Relaxed structures: P4/mmm CoPt(100) on Cmcm NaAlF4(010)

2 cells of CoPt(100) on 1 of NaAlF4(010), with [001] along [100]; the film is strained by −2.4% and −2.8% in the plane and +2.9% along its normal. The learned potential PET-MAD placed the film on the substrate, for up to three pairs of terminations. DFT then relaxed up to 6 Å on each side of the interface, with the rest of the substrate held and the rest of the film rigid, and the same atoms of each slab alone.

The interface (6 Al, 10 Co, 24 F, 6 Na and 10 Pt atoms), relaxed in r2SCAN+rVV10:
56
Lattice="3.6063 0 0 0 5.2148 0 0 0 48" pbc="T T F"
Na 1.801 3.917 6.843
F 3.605 0.036 6.851
F 3.606 2.583 6.861
Al 3.606 1.304 8.066
F 1.802 1.302 8.16
F 3.604 2.602 9.372
F 0 5.211 9.364
Al 0.001 3.911 10.64
F 1.803 3.912 10.574
F 0 2.666 11.902
F 0 5.156 11.902
Na 1.803 1.304 12.256
Na 0 3.911 13.871
F 1.803 0.059 14.224
F 1.803 2.549 14.224
Al 1.803 1.304 15.488
F 0 1.304 15.551
F 1.803 0 16.755
F 1.803 2.607 16.755
F 0 3.911 17.958
Al 1.803 3.911 18.021
F 1.803 2.666 19.285
F 1.803 5.156 19.285
Na 0 1.304 19.639
Na 1.803 3.911 21.253
F 0 0.059 21.607
F 0 2.549 21.607
Al 0 1.303 22.864
F 1.803 1.304 22.929
F 0 2.607 24.132
F 0 5.213 24.133
F 1.804 3.908 25.337
Al 0.001 3.909 25.411
F 0.001 2.639 26.637
F 0.001 5.173 26.64
Na 1.804 1.3 26.83
Co 0.001 2.655 29.037
Co 0.001 5.206 29.046
Pt 1.804 1.316 30.124
Pt 1.804 3.924 30.175
Co 0.001 0.01 31.566
Co 0.001 2.604 31.566
Pt 1.804 1.308 32.915
Pt 1.804 3.915 32.926
Co 0.001 2.607 34.245
Co 0.001 5.214 34.245
Pt 1.804 1.303 35.619
Pt 1.804 3.91 35.619
Co 0.001 2.607 36.994
Co 0.001 5.214 36.994
Pt 1.804 1.303 38.368
Pt 1.804 3.91 38.368
Co 0.001 2.607 39.743
Co 0.001 5.214 39.743
Pt 1.804 1.303 41.117
Pt 1.804 3.91 41.117

The slab of Cmcm NaAlF4(010) alone (6 Al, 24 F and 6 Na atoms), relaxed in r2SCAN+rVV10:
36
Lattice="3.6063 0 0 0 5.2148 0 0 0 33.6" pbc="T T F"
F 3.605 0.036 6.895
F 3.606 2.583 6.905
Na 1.801 3.917 6.886
Al 3.606 1.304 8.11
F 1.802 1.302 8.204
F 3.604 2.602 9.416
F 0 5.211 9.408
F 1.803 3.912 10.618
Al 0.001 3.911 10.684
F 0 2.666 11.946
F 0 5.156 11.946
Na 1.803 1.304 12.3
Na 0 3.911 13.914
F 1.803 0.059 14.268
F 1.803 2.549 14.268
Al 1.803 1.304 15.532
F 0 1.304 15.595
F 1.803 0 16.798
F 1.803 2.607 16.798
F 0 3.911 18.002
Al 1.803 3.911 18.065
F 1.803 2.666 19.329
F 1.803 5.156 19.329
Na 0 1.304 19.682
Na 1.803 3.911 21.297
F 0 0.059 21.651
F 0 2.549 21.651
Al 3.605 1.303 22.914
F 1.802 1.306 22.975
F 0.003 2.603 24.191
F 3.605 5.211 24.184
F 1.802 3.909 25.395
Al 3.605 3.912 25.491
Na 1.803 1.309 26.719
F 0 2.647 26.703
F 0 5.185 26.696

The strained slab of P4/mmm CoPt(100) alone (10 Co and 10 Pt atoms), relaxed in r2SCAN+rVV10:
20
Lattice="3.6063 0 0 0 5.2148 0 0 0 25.6" pbc="T T F"
Co 0.001 0.005 6.872
Co 0.001 2.613 6.872
Pt 1.804 1.295 8.014
Pt 1.804 3.903 8.014
Co 0.001 -0.001 9.448
Co 0.001 2.607 9.448
Pt 1.804 1.304 10.787
Pt 1.804 3.911 10.787
Co 0.001 0.005 12.113
Co 0.001 2.613 12.113
Pt 1.804 1.309 13.487
Pt 1.804 3.916 13.487
Co 0.001 0.005 14.862
Co 0.001 2.613 14.862
Pt 1.804 1.309 16.236
Pt 1.804 3.916 16.236
Co 0.001 0.005 17.61
Co 0.001 2.613 17.61
Pt 1.804 1.309 18.985
Pt 1.804 3.916 18.985

The interface (6 Al, 10 Co, 24 F, 6 Na and 10 Pt atoms), relaxed in r2SCAN+rVV10:
56
Lattice="3.6063 0 0 0 5.2148 0 0 0 48" pbc="T T F"
F 3.605 0.036 6.632
F 3.606 2.583 6.642
Na 1.801 3.917 6.624
Al 3.606 1.304 7.847
F 1.802 1.302 7.941
F 0 5.211 9.145
F 3.604 2.602 9.153
Al 0.001 3.911 10.421
F 1.803 3.912 10.355
F 0 2.666 11.683
F 0 5.156 11.683
Na 1.803 1.304 12.037
Na 0 3.911 13.652
F 1.803 0.059 14.005
F 1.803 2.549 14.005
F 0 1.304 15.332
Al 1.803 1.304 15.269
F 1.803 0 16.536
F 1.803 2.607 16.536
F 0 3.911 17.739
Al 1.803 3.911 17.802
F 1.803 2.666 19.066
F 1.803 5.156 19.066
Na 0 1.304 19.42
Na 1.803 3.911 21.034
F 0 0.059 21.388
F 0 2.549 21.388
Al 0 1.303 22.651
F 1.803 1.305 22.712
F 0.001 2.607 23.923
F 0.001 5.21 23.917
F 1.802 3.908 25.137
Al 3.606 3.912 25.205
F 3.605 2.644 26.434
F 3.605 5.186 26.427
Na 1.802 1.307 26.685
Pt 3.6 0.01 29.079
Pt 3.6 2.632 29.078
Co 1.797 1.322 30.368
Co 1.797 3.929 30.389
Pt 3.6 0.02 31.746
Pt 3.6 2.625 31.745
Co 1.797 1.321 33.128
Co 1.797 3.928 33.128
Pt 3.6 0.016 34.427
Pt 3.6 2.623 34.427
Co 1.797 1.32 35.802
Co 1.797 3.927 35.802
Pt 3.6 0.016 37.176
Pt 3.6 2.623 37.176
Co 1.797 1.32 38.55
Co 1.797 3.927 38.55
Pt 3.6 0.016 39.925
Pt 3.6 2.623 39.925
Co 1.797 1.32 41.299
Co 1.797 3.927 41.299

The strained slab of P4/mmm CoPt(100) alone (10 Co and 10 Pt atoms), relaxed in r2SCAN+rVV10:
20
Lattice="3.6063 0 0 0 5.2148 0 0 0 25.6" pbc="T T F"
Pt 3.598 0.017 6.727
Pt 3.598 2.625 6.727
Co 1.795 1.32 8.024
Co 1.795 3.928 8.024
Pt 3.598 0.017 9.423
Pt 3.598 2.624 9.423
Co 1.795 1.321 10.795
Co 1.795 3.928 10.795
Pt 3.598 0.017 12.113
Pt 3.598 2.624 12.113
Co 1.795 1.321 13.487
Co 1.795 3.928 13.487
Pt 3.598 0.017 14.862
Pt 3.598 2.624 14.862
Co 1.795 1.321 16.236
Co 1.795 3.928 16.236
Pt 3.598 0.017 17.61
Pt 3.598 2.624 17.61
Co 1.795 1.321 18.985
Co 1.795 3.928 18.985
